Relaxed structures: P212121 Ag2GeO3(001) on P3221 SiO2(01-11)

2 cells of Ag2GeO3(001) on 2 of SiO2(01-11), with [100] along [2-1-10]; the film is strained by +4.8% and −1.3% in the plane and −2.7% along its normal. The learned potential PET-MAD placed the film on the substrate, for up to three pairs of terminations. DFT then relaxed up to 6 Å on each side of the interface, with the rest of the substrate held and the rest of the film rigid, and the same atoms of each slab alone.

The interface (40 Ag, 20 Ge, 132 O and 36 Si atoms), relaxed in r2SCAN+rVV10:
228
Lattice="4.874 0 0 0 13.6808 0 0 0 60.48" pbc="T T F"
O 3.545 5.478 7.928
O 1.108 12.318 7.928
O 1.809 3.472 8.727
O 4.245 10.313 8.727
Si 2.731 4.816 9.042
Si 0.294 11.656 9.042
O 4.761 1.616 9.192
O 2.324 8.456 9.192
Si 1.31 2.265 9.612
Si 3.747 9.106 9.612
O 2.303 0.99 9.741
O 4.74 7.83 9.741
O 1.646 5.864 9.831
O 4.083 12.705 9.831
Si 3.807 0.562 9.897
Si 1.37 7.403 9.897
O 3.58 4.306 10.4
O 1.143 11.146 10.4
O 1.1 2.708 11.173
O 3.537 9.549 11.173
O 4.152 0.84 11.843
O 1.715 7.68 11.843
Si 3.594 4.703 11.931
Si 1.157 11.543 11.931
O 4.586 5.973 12.215
O 2.149 12.813 12.215
Si 0.173 2.236 12.365
Si 2.61 9.077 12.365
O 2.179 5.136 12.566
O 4.616 11.976 12.566
O 4.017 3.386 12.794
Si 1.16 6.329 12.785
O 1.58 10.226 12.794
Si 3.597 13.17 12.785
O 1.107 1.922 13.621
O 3.544 8.762 13.621
O 1.107 6.646 14.361
O 3.544 13.487 14.361
Si 1.132 2.183 15.216
Si 3.569 9.024 15.216
O 4.112 5.115 15.364
O 1.675 11.955 15.364
O 2.092 3.444 15.537
O 4.529 10.285 15.537
Si 0.173 6.402 15.652
Si 2.61 13.242 15.652
O 4.529 2.519 15.767
O 2.092 9.36 15.767
O 1.675 0.849 15.939
O 4.112 7.689 15.939
Si 3.569 3.78 16.087
Si 1.132 10.621 16.087
O 1.107 6.158 16.942
O 3.544 12.998 16.942
O 3.544 4.042 17.683
O 1.107 10.882 17.683
Si 1.132 6.419 18.538
Si 3.569 13.259 18.538
O 1.675 2.51 18.686
O 4.112 9.351 18.686
O 4.529 0.84 18.858
O 2.092 7.68 18.858
Si 2.61 3.797 18.973
Si 0.173 10.638 18.973
O 4.529 6.755 19.088
O 2.092 13.595 19.088
O 1.675 5.085 19.26
O 4.112 11.925 19.26
Si 1.132 1.176 19.409
Si 3.569 8.016 19.409
O 3.544 3.553 20.264
O 1.107 10.393 20.264
O 1.107 1.437 21.004
O 3.544 8.277 21.004
Si 3.638 3.873 21.851
Si 1.123 10.683 21.863
O 4.013 13.627 21.936
O 4.625 5.128 22.132
O 2.067 11.957 22.146
Si 0.122 1.186 22.258
O 1.809 6.799 22.316
O 2.168 4.197 22.398
Si 2.725 8.127 22.392
O 4.516 11.04 22.399
O 4.18 2.541 22.583
O 1.726 9.385 22.602
Si 3.532 12.294 22.724
Si 1.19 5.403 22.837
O 0.977 0.802 23.556
O 3.834 8.093 23.576
O 3.491 12.556 24.311
O 1.067 5.409 24.429
Si 1.139 1.259 25.087
O 2.191 2.484 25.077
Si 3.79 8.164 25.199
O 2.251 8.456 25.572
O 1.777 11.075 25.659
Si 2.737 12.394 25.747
O 4.617 1.657 25.807
O 4.033 4.201 25.808
Si 0.249 5.409 25.826
O 4.183 6.749 25.831
O 4.72 9.315 25.881
O 1.706 13.673 25.914
Si 3.433 2.75 26.079
Si 1.397 9.641 26.261
O 3.728 12.355 26.976
O 1.17 5.394 27.106
O 2.762 2.509 27.535
O 1.693 9.53 27.868
Ag 0.33 0.092 28.013
Ag 2.965 5.712 28.372
Ag 0.506 7.101 28.376
Ag 2.599 12.528 28.792
Ge 3.143 2.507 29.24
O 4.193 3.928 29.338
Ge 2.765 9.318 29.271
O 4 10.575 29.353
O 3.526 7.788 29.482
O 3.808 0.973 29.644
O 1.703 2.73 30.234
O 1.449 5.63 30.362
O 1.171 12.375 30.361
Ge 0.63 4.131 30.528
O 1.567 9.528 30.564
Ge 0.373 10.861 30.597
Ag 0.133 7.482 31.211
Ag 0.252 0.749 31.292
O 4.685 3.942 32.072
Ag 3.031 5.611 32.182
O 4.479 10.795 32.165
Ag 2.998 12.531 32.212
Ag 3.234 2.325 32.78
Ag 3.182 9.062 32.812
O 1.717 0.622 32.876
O 1.669 7.419 32.858
Ag 1.145 4.106 33.761
Ag 1.145 10.946 33.761
Ge 0.852 0.641 34.4
O 4.505 6.164 34.399
Ge 0.852 7.482 34.4
O 4.505 13.004 34.399
O 0.011 2.121 34.664
O 0.011 8.961 34.664
O 2.45 4.393 35.414
O 2.45 11.233 35.414
O 2.071 0.353 35.676
Ge 3.29 5.873 35.676
O 2.071 7.193 35.676
Ge 3.29 12.713 35.676
Ag 3.586 2.412 36.322
Ag 3.586 9.253 36.322
O 4.13 5.948 37.212
O 4.13 12.789 37.212
Ag 0.806 4.266 37.309
Ag 0.806 11.106 37.309
Ag 0.614 0.847 37.877
Ag 0.614 7.687 37.877
O 2.166 2.528 37.972
O 2.166 9.368 37.972
Ag 2.711 5.832 38.861
Ag 2.711 12.673 38.861
Ge 3.006 2.453 39.507
O 4.227 3.772 39.505
Ge 3.006 9.294 39.507
O 4.227 10.612 39.505
O 3.847 0.973 39.769
O 3.847 7.813 39.769
O 1.406 5.544 40.515
O 1.406 12.385 40.515
O 1.791 2.745 40.785
Ge 0.569 4.062 40.782
O 1.791 9.586 40.785
Ge 0.569 10.903 40.782
Ag 0.272 0.687 41.425
Ag 0.272 7.527 41.425
O 4.604 3.99 42.318
O 4.604 10.83 42.318
Ag 3.05 5.671 42.405
Ag 3.05 12.511 42.405
Ag 3.244 2.25 42.988
Ag 3.244 9.09 42.988
O 1.691 0.566 43.072
O 1.691 7.407 43.072
Ag 1.145 4.106 43.968
Ag 1.145 10.946 43.968
Ge 0.852 0.641 44.608
O 4.505 6.164 44.606
Ge 0.852 7.482 44.608
O 4.505 13.004 44.606
O 0.011 2.121 44.871
O 0.011 8.961 44.871
O 2.45 4.393 45.621
O 2.45 11.233 45.621
O 2.071 0.353 45.883
Ge 3.29 5.873 45.884
O 2.071 7.193 45.883
Ge 3.29 12.713 45.884
Ag 3.586 2.412 46.529
Ag 3.586 9.253 46.529
O 4.13 5.948 47.419
O 4.13 12.789 47.419
Ag 0.728 4.183 47.561
Ag 0.728 11.023 47.561
Ag 0.577 0.818 48.05
Ag 0.577 7.659 48.05
O 2.086 2.461 48.225
O 2.086 9.302 48.225
Ag 2.644 5.758 48.937
Ag 2.644 12.599 48.937
Ge 2.782 2.47 49.849
O 4.062 3.684 49.758
Ge 2.782 9.31 49.849
O 4.062 10.524 49.758
O 3.405 0.922 50.291
O 3.405 7.762 50.291
O 1.146 5.543 50.395
O 1.146 12.384 50.395
Ag 0.689 0.718 51.137
O 1.535 2.835 51.094
Ge 0.326 4.167 51.091
Ag 0.689 7.558 51.137
O 1.535 9.675 51.094
Ge 0.326 11.008 51.091
Ag 3.174 6.159 51.878
Ag 3.174 12.999 51.878
O 4.372 4.508 52.53
O 4.372 11.348 52.53

The strained slab of P212121 Ag2GeO3(001) alone (40 Ag, 20 Ge and 60 O atoms), relaxed in r2SCAN+rVV10:
120
Lattice="4.874 0 0 0 13.6808 0 0 0 38.4" pbc="T T F"
O 1.987 2.054 6.845
O 1.99 8.895 6.843
Ag 0.796 0.362 7.47
Ag 0.794 7.205 7.468
Ag 3.179 5.793 8.19
Ag 3.182 12.634 8.191
Ge 2.828 2.352 8.288
O 4.047 3.675 8.271
Ge 2.829 9.192 8.287
O 4.048 10.516 8.27
O 3.652 0.969 8.962
O 3.655 7.809 8.959
O 1.036 5.598 9.088
O 1.038 12.437 9.088
Ge 0.415 4.044 9.516
Ge 0.415 10.883 9.515
O 1.705 2.841 9.628
O 1.705 9.68 9.626
Ag 0.277 0.748 10.422
Ag 0.276 7.587 10.422
O 4.562 4.057 11.122
O 4.563 10.897 11.122
Ag 3.041 5.689 11.275
Ag 3.042 12.529 11.275
Ag 3.209 2.343 11.803
Ag 3.209 9.184 11.803
O 1.76 0.57 11.96
O 1.76 7.41 11.96
Ag 1.153 4.111 12.818
Ag 1.153 10.951 12.818
Ge 0.86 0.647 13.458
O 4.513 6.169 13.456
Ge 0.86 7.487 13.458
O 4.513 13.01 13.456
O 0.018 2.126 13.721
O 0.018 8.967 13.721
O 2.457 4.398 14.471
O 2.457 11.239 14.471
O 2.079 0.358 14.734
Ge 3.298 5.878 14.734
O 2.079 7.199 14.734
Ge 3.298 12.719 14.734
Ag 3.594 2.418 15.379
Ag 3.594 9.258 15.379
O 4.138 5.954 16.27
O 4.138 12.794 16.27
Ag 0.814 4.271 16.366
Ag 0.814 11.112 16.366
Ag 0.622 0.852 16.935
Ag 0.622 7.692 16.935
O 2.174 2.533 17.029
O 2.174 9.373 17.029
Ag 2.718 5.838 17.919
Ag 2.718 12.678 17.919
Ge 3.014 2.459 18.564
O 4.235 3.777 18.562
Ge 3.014 9.299 18.564
O 4.235 10.618 18.562
O 3.855 0.978 18.826
O 3.855 7.819 18.826
O 1.413 5.55 19.572
O 1.413 12.39 19.572
O 1.799 2.751 19.843
Ge 0.577 4.068 19.84
O 1.799 9.591 19.843
Ge 0.577 10.908 19.84
Ag 0.28 0.692 20.483
Ag 0.28 7.533 20.483
O 4.612 3.995 21.375
O 4.612 10.835 21.375
Ag 3.058 5.676 21.462
Ag 3.058 12.516 21.462
Ag 3.252 2.255 22.046
Ag 3.252 9.096 22.046
O 1.699 0.572 22.129
O 1.699 7.412 22.129
Ag 1.153 4.111 23.026
Ag 1.153 10.951 23.026
Ge 0.86 0.647 23.665
O 4.513 6.169 23.663
Ge 0.86 7.487 23.665
O 4.513 13.01 23.663
O 0.018 2.126 23.929
O 0.018 8.967 23.929
O 2.457 4.398 24.678
O 2.457 11.239 24.678
O 2.079 0.358 24.941
Ge 3.298 5.878 24.941
O 2.079 7.199 24.941
Ge 3.298 12.719 24.941
Ag 3.594 2.418 25.587
Ag 3.594 9.258 25.587
O 4.138 5.954 26.477
O 4.138 12.794 26.477
Ag 0.736 4.188 26.618
Ag 0.736 11.029 26.618
Ag 0.585 0.824 27.107
Ag 0.585 7.664 27.107
O 2.094 2.467 27.283
O 2.094 9.307 27.283
Ag 2.652 5.764 27.994
Ag 2.652 12.604 27.994
O 4.07 3.689 28.815
O 4.07 10.53 28.815
Ge 2.79 2.475 28.906
Ge 2.79 9.316 28.906
O 3.413 0.927 29.349
O 3.413 7.768 29.349
O 1.154 5.549 29.452
O 1.154 12.389 29.452
Ge 0.334 4.173 30.148
Ge 0.334 11.013 30.148
Ag 0.697 0.723 30.195
O 1.543 2.84 30.151
Ag 0.697 7.564 30.195
O 1.543 9.681 30.151
Ag 3.181 6.165 30.935
Ag 3.181 13.005 30.935
O 4.38 4.513 31.587
O 4.38 11.354 31.587
